Relaxed structures: amorphous C80B20 at 3.084 g/cm³

A learned potential made each cell by melting and quenching, and DFT then relaxed it at 0 K.

A cell of the glass, at a fixed density (20 B and 80 C atoms), relaxed in r2SCAN+rVV10:
100
Lattice="8.5897 0 0 0 8.5897 0 0 0 8.5897" pbc="T T T"
C 5.066 7.182 0.015
C 6.107 6.088 0.108
C 6.423 3.614 0.163
C 5.364 4.772 0.19
C 0.814 2.992 0.291
B 7.595 8.436 0.523
C 0.572 0.34 0.607
C 6.081 0.758 0.566
C 1.094 6.307 0.58
C 2.232 5.249 0.743
C 2.823 7.849 0.835
B 3.387 1.051 1.212
C 1.734 3.902 1.152
B 8.271 5.383 1.198
C 1.349 7.72 1.249
C 5.212 8.181 1.157
C 0.852 1.733 1.27
C 6.268 3 1.525
C 4.645 4.991 1.539
C 6.901 6.059 1.477
C 6.142 1.685 1.661
C 3.853 8.307 1.82
C 2.731 3.158 1.925
B 3.267 5.571 1.874
C 2.272 1.766 2.019
C 7.282 7.488 1.952
B 0.585 4.361 2.127
C 3.897 3.814 2.33
C 5.906 5.301 2.338
C 6.001 8.016 2.451
B 0.097 2.013 2.674
C 6.176 3.869 2.731
C 1.111 7.911 2.738
C 6.205 0.859 2.879
C 8.25 8.018 3.087
B 1.777 0.852 3.232
C 7.79 0.867 3.19
C 2.93 6.279 3.238
C 3.77 7.644 3.2
C 8.504 3.409 3.428
C 4.838 3.752 3.51
C 5.62 5.913 3.633
C 1.55 6.735 3.585
C 5.25 7.333 3.581
C 0.938 4.335 3.75
C 7.162 3.779 3.837
C 0.575 5.683 3.986
B 5.409 1.344 4.249
C 7.033 1.048 4.378
C 4.679 5.04 4.397
B 2.88 8.422 4.405
C 1.365 1.636 4.53
C 5.001 2.714 4.497
B 2.288 4.123 4.453
B 6.816 5.205 4.531
C 3.232 5.454 4.52
C 8.081 7.551 4.635
C 8.069 6.105 4.715
B 6.673 2.614 4.888
C 1.85 7.375 4.925
C 5.565 7.761 4.994
C 2.207 2.74 5.083
C 6.967 8.302 5.16
C 4.979 0.461 5.445
C 3.538 0.486 5.622
C 0.651 0.966 5.606
C 0.668 8.009 5.562
C 4.327 2.86 5.739
C 2.662 6.368 5.727
B 5.445 5.215 5.837
C 3.223 1.952 5.97
C 5.185 6.799 6.112
B 7.29 5.302 6.222
C 7.21 2.691 6.411
B 1.165 3.934 6.519
C 7.091 0.166 6.609
C 7.992 1.406 6.56
C 8.089 3.968 6.638
B 3.516 7.554 6.603
C 5.624 0.438 6.836
C 4.894 3.729 6.763
C 1.947 5.446 6.794
C 0.777 1.41 7.046
C 0.514 7.64 7.093
C 5.178 7.657 7.207
B 2.885 2.137 7.484
C 1.458 2.672 7.547
C 6.012 2.777 7.486
C 0.952 6.279 7.585
C 7.194 6.268 7.61
C 7.653 7.735 7.578
C 4.358 4.579 7.733
C 1.21 0.234 7.812
C 5.371 1.392 7.937
B 3.046 5.398 7.936
B 2.833 0.111 8.029
C 8.385 5.576 8.161
C 3.859 1.451 8.369
B 8.067 3.93 8.398
C 3.539 6.999 8.364

A cell of the glass, at a fixed density (20 B and 80 C atoms), relaxed in r2SCAN+rVV10:
100
Lattice="8.5897 0 0 0 8.5897 0 0 0 8.5897" pbc="T T T"
B 2.999 6 0.005
C 6.304 1.094 0.075
C 4.536 6.209 0.222
B 3.779 2.225 0.323
C 7.527 0.258 0.446
C 2.158 7.268 0.437
C 5.254 4.855 0.498
C 4.998 1.093 0.612
B 6.755 5.12 0.916
C 2.709 0.001 1.02
C 7.298 3.574 0.967
C 7.293 7.506 1.02
C 0.594 1.995 1.078
C 0.209 3.482 1.081
C 1.065 6.45 1.066
C 4.259 0.016 1.438
C 3.643 3.256 1.538
C 4.671 7.137 1.474
C 8.184 0.956 1.604
C 4.472 4.366 1.664
C 0.014 7.165 1.816
C 1.763 0.483 2.042
C 6.143 7.206 1.998
B 5.126 2.62 2.2
C 6.639 2.963 2.216
C 1.53 1.907 2.327
B 1.405 5.504 2.26
C 6.737 5.844 2.374
C 0.5 8.439 2.357
B 2.474 3.099 2.523
B 0.653 4.096 2.493
B 7.579 1.772 2.801
C 8.113 6.142 2.808
B 3.77 6.631 2.832
C 4.603 0.304 2.963
C 4.489 5.143 2.978
C 5.975 8.187 3.177
C 4.58 1.784 3.429
C 0.46 2.062 3.416
C 5.923 5.239 3.445
C 2.335 5.953 3.383
B 6.649 3.905 3.456
C 7.119 0.332 3.641
C 4.027 7.793 3.929
B 8.465 8.208 3.856
C 3.297 2.218 3.992
C 0.377 3.421 4.047
C 3.408 4.916 4.014
C 2.761 3.547 4.116
C 8.426 6.649 4.141
C 7.022 1.502 4.425
B 1.02 1.123 4.489
C 1.3 6.339 4.497
C 5.418 7.497 4.476
B 5.579 1.752 4.63
C 7.626 3.62 4.557
C 2.558 1.16 4.714
C 6.006 6.048 4.713
C 3.011 8.29 4.935
C 1.516 3.73 5.004
C 7.473 6.329 5.306
C 1.703 7.555 5.298
C 0.544 8.557 5.308
C 1.214 5.142 5.492
C 3.771 5.232 5.485
C 5.217 5.197 5.659
B 7.831 1.432 5.822
C 5.667 8.196 5.823
C 7.41 3.931 5.98
C 5.363 1.291 6.056
C 2.654 1.723 6.07
C 8.297 5.196 6.076
C 7.036 7.572 6.298
C 8.125 0.033 6.405
C 1.871 2.943 6.362
C 5.961 4.328 6.417
B 2.472 5.56 6.412
C 3.327 8.081 6.505
C 4.068 1.772 6.628
C 2.136 7.174 6.675
C 4.673 7.658 6.739
C 7.872 2.679 6.805
C 3.075 0.807 7.149
B 6.356 1.819 7.181
C 2.89 3.72 7.22
C 0.766 2.739 7.414
C 4.073 2.984 7.487
B 0.228 5.147 7.531
C 6.602 6.872 7.53
C 5.216 6.888 7.704
B 5.413 3.753 7.756
C 1.224 7.496 7.835
B 0.217 0.209 7.87
C 2.289 4.67 8.095
C 1.084 1.539 8.322
B 6.781 2.79 8.327
C 0.817 3.985 8.293
C 0.336 6.368 8.323
C 2.575 1.165 8.514
C 7.425 6.365 8.569

A cell of the glass, at a fixed density (20 B and 80 C atoms), relaxed in r2SCAN+rVV10:
100
Lattice="8.5897 0 0 0 8.5897 0 0 0 8.5897" pbc="T T T"
B 4.745 5.341 0.064
C 0.913 4.236 0.209
C 1.73 5.472 0.297
B 6.854 6.757 0.627
C 5.813 2.086 0.666
C 2.153 2.339 0.828
C 1.807 8.481 0.846
C 4.648 0.046 0.942
C 6.11 0.54 0.88
C 8.385 2.23 1.003
C 7.061 3.021 0.971
C 3.471 3.147 1.111
C 8.297 6.333 1.107
C 0.955 3.228 1.17
C 3.99 5.868 1.295
C 2.477 5.986 1.503
B 4.752 7.155 1.497
C 1.72 1.121 1.72
C 4.712 2.408 1.709
C 2.053 7.418 1.91
B 3.597 4.484 2.053
C 6.123 7.064 2.077
C 0.198 1.285 2.184
B 4.345 0.986 2.299
C 6.685 3.654 2.335
C 6.571 8.562 2.264
B 0.012 5.437 2.354
B 0.479 7.227 2.406
C 8.067 0.016 2.52
C 1.23 3.856 2.499
C 5.307 3.403 2.556
B 1.905 5.157 2.745
C 2.693 0.933 2.836
C 2.872 8.131 2.936
C 7.361 4.823 3.064
C 6.371 6.101 3.228
C 5.533 0.627 3.329
B 7.077 2.617 3.442
C 4.394 4.108 3.422
C 8.563 2.049 3.532
C 1.091 3.012 3.649
C 3.769 7.565 3.886
B 8.328 7.899 3.868
B 2.562 2.034 3.99
B 5.247 5.254 4.022
B 0.682 6.378 3.966
C 2.118 5.713 4.212
C 6.075 1.773 4.258
C 7.062 6.926 4.251
C 3.741 3.065 4.426
C 4.906 8.334 4.373
C 7.86 4.503 4.596
C 3.332 6.448 4.55
C 0.677 3.79 4.872
C 8.012 5.996 4.95
C 8.534 1.453 4.973
C 4.868 2.249 5.108
C 5.986 7.6 5.099
C 1.833 4.69 5.284
C 0.412 8.575 5.254
C 2.63 1.131 5.385
C 7.064 1.383 5.375
B 6.728 3.92 5.469
B 4.177 0.81 5.61
C 3.047 3.766 5.58
C 5.505 4.9 5.585
C 1.775 0.108 5.785
C 0.624 2.628 5.849
C 3.839 6.243 5.939
C 5.375 6.572 6.016
C 6.75 8.586 5.976
C 4.092 4.726 6.192
C 6.953 2.607 6.324
B 2.138 2.403 6.415
C 7.858 6.408 6.39
C 8.062 8.04 6.371
C 1.618 5.52 6.54
B 5.483 2.515 6.572
C 2.656 6.637 6.822
C 6.399 6.017 6.869
C 8.288 2.82 7.024
C 4.685 0.303 7.073
C 2.075 7.997 7.054
C 0.26 5.683 7.201
C 6.002 8.589 7.207
C 3.78 4.639 7.64
C 8.54 4.249 7.739
C 2.533 5.409 7.689
C 8.244 0.091 7.78
C 1.927 1.778 7.984
C 5.05 2.609 8.02
B 0.16 1.633 8.07
C 2.562 0.365 8.167
C 3.979 0.291 8.282
C 6.24 5.491 8.261
B 0.9 7.893 8.274
C 4.026 3.431 8.37
C 6.824 8.332 8.393
C 0.61 6.392 8.533
B 7.172 4.261 8.571

A cell of the glass, at a fixed density (20 B and 80 C atoms), relaxed in r2SCAN+rVV10:
100
Lattice="8.5897 0 0 0 8.5897 0 0 0 8.5897" pbc="T T T"
C 7.005 7.592 0.207
C 8.552 1.138 0.27
C 5.011 3.937 0.41
C 4.267 6.192 0.488
B 5.507 7.514 0.498
C 4.115 1.491 0.612
B 7.853 2.526 0.607
C 1.738 6.135 0.666
C 0.883 7.388 0.683
C 1.438 1.264 0.828
C 0.592 3.533 0.756
C 7.571 0.09 0.982
C 7.232 5.718 1.007
C 3.027 8.009 0.999
C 4.368 2.838 1.21
B 0.75 5.013 1.327
C 3.095 6.529 1.323
C 4.976 5.146 1.403
B 8.116 7.048 1.358
C 1.678 8.471 1.401
C 3.987 0.316 1.697
C 1.462 2.548 1.686
C 6.849 2.14 1.847
B 2.885 3.239 1.84
C 5.37 8.26 1.909
C 6.672 0.557 2.099
C 6.381 5.255 2.13
C 5.49 2.691 2.21
C 3.756 5.52 2.379
B 6.541 3.81 2.814
C 2.841 4.399 2.847
C 0.536 5.534 2.764
C 1.851 0.177 2.876
C 3.181 0.562 2.904
C 8.144 6.747 2.862
B 0.726 2.574 3.054
C 7.704 2.66 3.117
C 6.68 6.33 3.217
C 5.474 7.336 3.166
B 4.196 6.511 3.443
B 4.798 2.321 3.48
C 1.604 5.071 3.529
C 6.955 0.401 3.671
C 3.692 3.473 3.829
B 8.289 7.956 3.841
C 0.898 0.255 3.889
C 3.79 1.165 3.965
C 7.114 1.794 4.242
C 5.781 8.231 4.332
C 1.536 2.457 4.429
C 3.029 2.276 4.625
C 4.535 4.362 4.597
C 3.3 6.777 4.62
C 5.785 2.4 4.686
B 1.97 5.987 4.744
C 5.841 3.886 4.762
C 6.952 6.199 4.79
C 4.61 0.378 4.927
C 0.823 1.256 5.015
B 1.258 3.826 5.03
B 7.052 4.699 5.077
C 8.188 7.13 5.182
B 3.689 5.343 5.44
C 7.981 1.641 5.463
C 6.131 7.298 5.52
C 3.732 7.82 5.587
C 8.409 4.112 5.654
C 0.83 6.439 5.726
C 5.114 1.612 5.779
C 2.376 4.355 6.037
C 3.662 2.14 6.052
C 7.336 7.808 6.231
C 7.865 2.912 6.292
B 1.299 0.862 6.432
C 7.462 0.664 6.536
C 0.233 5.265 6.511
C 4.94 7.174 6.477
C 2.644 8.136 6.587
C 4.469 5.756 6.71
C 3.347 3.387 6.819
B 2.844 1.08 6.945
C 1.561 7.125 6.906
C 6.162 1.437 7.024
C 1.491 4.784 7.194
C 6.857 2.76 7.274
C 7.831 5.752 7.427
C 0.152 0.617 7.471
B 4.385 4.34 7.561
C 7.716 7.175 7.562
C 4.841 7.987 7.737
C 2.146 5.945 7.82
C 0.533 7.732 7.811
C 2.463 2.886 7.888
C 3.63 5.731 7.883
B 3.352 8.269 8.013
B 5.145 0.87 8.074
C 1.37 3.63 8.098
B 6.344 3.797 8.242
C 7.175 5.062 8.393
C 2.685 1.576 8.49

A cell of the glass, at a fixed density (20 B and 80 C atoms), relaxed in r2SCAN+rVV10:
100
Lattice="8.5897 0 0 0 8.5897 0 0 0 8.5897" pbc="T T T"
C 6.544 1.05 0.085
C 4.3 5.961 0.127
C 7.011 8.227 0.223
C 5.214 1.52 0.427
B 7.45 3.162 0.506
B 6.009 3.898 0.482
C 8.246 5.924 0.576
C 1.294 3.766 0.721
C 1.567 1.387 0.781
C 2.478 4.679 0.842
C 2.933 7.81 0.836
C 0.211 0.809 0.99
C 3.739 3.771 1.012
C 7.639 1.805 1.093
C 4.924 4.84 1.106
C 4.114 7.085 1.055
B 0.057 4.572 1.211
C 2.59 0.537 1.456
C 1.716 2.582 1.649
C 7.49 6.499 1.679
C 7.201 7.895 1.676
C 5.064 1.212 1.837
C 3.211 2.773 2.045
C 8.546 0.009 2.22
C 3.705 1.284 2.195
C 2.347 5.396 2.152
B 2.354 6.92 2.292
C 4.767 7.111 2.332
C 7.803 4.405 2.535
B 5.29 5.543 2.536
C 7.409 1.994 2.599
B 5.949 8.179 2.556
C 7.156 5.686 2.769
C 1.134 7.848 2.79
C 1.999 0.515 2.927
B 5.956 1.699 2.925
C 1.277 1.926 3.051
C 3.591 7.527 3.205
C 8.49 1.216 3.267
C 7.51 3.307 3.258
C 3.221 3.21 3.424
C 3.384 0.452 3.475
B 2.42 4.807 3.542
C 4.92 4.854 4.027
C 0.714 7.048 3.97
C 2.051 2.811 4.064
B 6.483 6.307 4.059
C 6.476 7.869 4.063
C 5.587 2.369 4.3
C 4.454 3.394 4.283
B 1.057 5.585 4.33
B 7.951 7.533 4.444
C 3.609 5.493 4.531
C 3.475 6.95 4.563
C 7.003 3.147 4.688
C 8.435 1.18 4.776
C 3.806 0.705 4.971
B 1.989 7.209 5.122
C 5.192 1.232 5.231
C 5.961 5.332 5.156
C 5.789 8.379 5.277
C 7.83 2.166 5.4
C 2.334 2.799 5.544
C 7.189 4.437 5.525
C 4.296 7.884 5.482
C 1.748 0.062 5.588
B 0.36 4.69 5.575
C 3.726 3.448 5.664
C 2.669 1.221 5.815
C 0.431 0.316 5.887
C 3.632 4.927 5.918
B 8.059 7.698 6.093
C 1.393 6.084 6.159
C 5.052 5.324 6.434
C 1.505 3.823 6.504
C 6.666 8.277 6.497
C 5.348 1.648 6.636
B 4.579 2.955 6.829
C 2.408 5.126 6.804
C 0.124 6.503 6.766
C 7.816 1.992 6.883
C 4.127 7.524 6.888
C 7.272 4.417 7.117
C 6.621 1.158 7.168
C 0.311 0.97 7.262
C 2.843 1.104 7.344
B 5.673 4.131 7.311
C 4.965 6.495 7.433
B 2.969 8.123 7.627
C 4.256 1.586 7.736
C 8.081 3.251 7.692
C 7.633 5.855 7.655
B 6.479 7.192 7.667
C 1.045 3.21 7.824
C 1.538 1.711 7.902
C 2.774 5.63 8.289
C 2.13 7.026 8.384
B 0.588 7.104 8.377
C 8.502 8.541 8.403
B 4.539 3.025 8.494

A cell of the glass, at a fixed density (20 B and 80 C atoms), relaxed in r2SCAN+rVV10:
100
Lattice="8.5897 0 0 0 8.5897 0 0 0 8.5897" pbc="T T T"
C 1.06 1.481 0.247
C 4.805 0.989 0.292
C 6.216 2.93 0.278
C 3.289 0.931 0.549
C 2.973 5.24 0.53
C 0.666 5.449 0.459
C 2.744 6.756 0.498
B 1.081 7.045 0.533
C 7.448 0.628 0.579
C 2.381 2.134 0.603
C 7.935 4.732 0.792
C 4.403 5.041 1.035
B 0.232 3.514 1.098
C 0.218 0.815 1.281
C 1.846 4.827 1.433
B 5.888 7.17 1.484
C 3.499 7.239 1.619
C 6.419 0.211 1.674
C 5.37 1.244 1.701
C 5.829 2.769 1.664
B 2.14 3.227 1.806
B 4.559 3.736 1.836
C 0.678 8.087 1.769
C 3.224 0.084 1.929
C 7.472 5.071 2.141
C 4.479 6.281 2.09
C 7.03 6.478 2.362
C 0.043 1.677 2.471
C 0.609 2.919 2.553
B 6.465 3.832 2.584
C 8.138 7.592 2.666
C 1.885 8.408 2.728
C 4.341 0.88 2.777
C 3.475 3.418 2.851
B 1.725 5.429 2.931
C 7.113 0.064 3.01
C 0.086 5.058 3.285
C 7.703 1.3 3.428
C 1.651 7.05 3.5
C 3.956 2.139 3.637
C 0.166 3.712 3.649
C 4.298 5.855 3.597
C 3.172 4.731 3.736
B 4.747 8.292 3.73
C 6.646 6.411 3.816
C 1.817 0.85 3.895
C 0.217 7.2 3.954
C 6.212 7.993 3.993
B 5.827 3.982 4.064
C 2.707 1.818 4.284
C 8.059 5.974 4.297
C 5.6 5.512 4.356
C 3.9 7.157 4.412
C 7.434 2.017 4.585
C 2.49 7.047 4.591
C 7.997 3.287 4.745
C 5.118 2.765 4.797
B 0.845 0.695 5.062
C 8.563 8.077 5.141
B 2.289 2.967 5.242
C 3.079 4.274 5.221
C 6.261 1.752 5.441
C 5.952 0.304 5.457
B 7.098 7.894 5.528
C 7.602 4.165 5.84
C 7.992 5.597 5.754
C 5.514 5.946 5.841
C 4.425 7.06 5.834
C 4.358 3.407 5.945
C 2.072 6.805 5.889
C 4.758 8.51 6.212
C 6.83 6.549 6.261
B 0.813 7.563 6.291
C 1.209 1.296 6.425
C 1.533 2.617 6.482
B 3.089 5.107 6.543
B 0.8 5.806 6.468
C 3.805 0.858 6.725
C 3.311 6.63 6.686
B 5.223 4.697 6.789
C 6.78 3.731 6.89
C 6.479 2.212 6.958
C 3.996 2.381 7.023
B 0.775 3.471 7.451
C 6.731 7.113 7.629
C 1.374 0.522 7.663
C 1.134 4.948 7.66
C 2.885 0.247 7.79
B 2.718 2.942 7.822
C 0.57 7.82 7.77
C 5.237 2.16 7.913
C 2.629 4.524 7.858
C 3.414 7.431 7.937
B 4.935 8.087 8.111
B 7.729 8.113 8.134
C 7.329 1.975 8.36
C 6.682 4.292 8.416
C 5.393 5.211 8.422
C 0.121 2.569 8.494
C 5.877 6.609 8.573
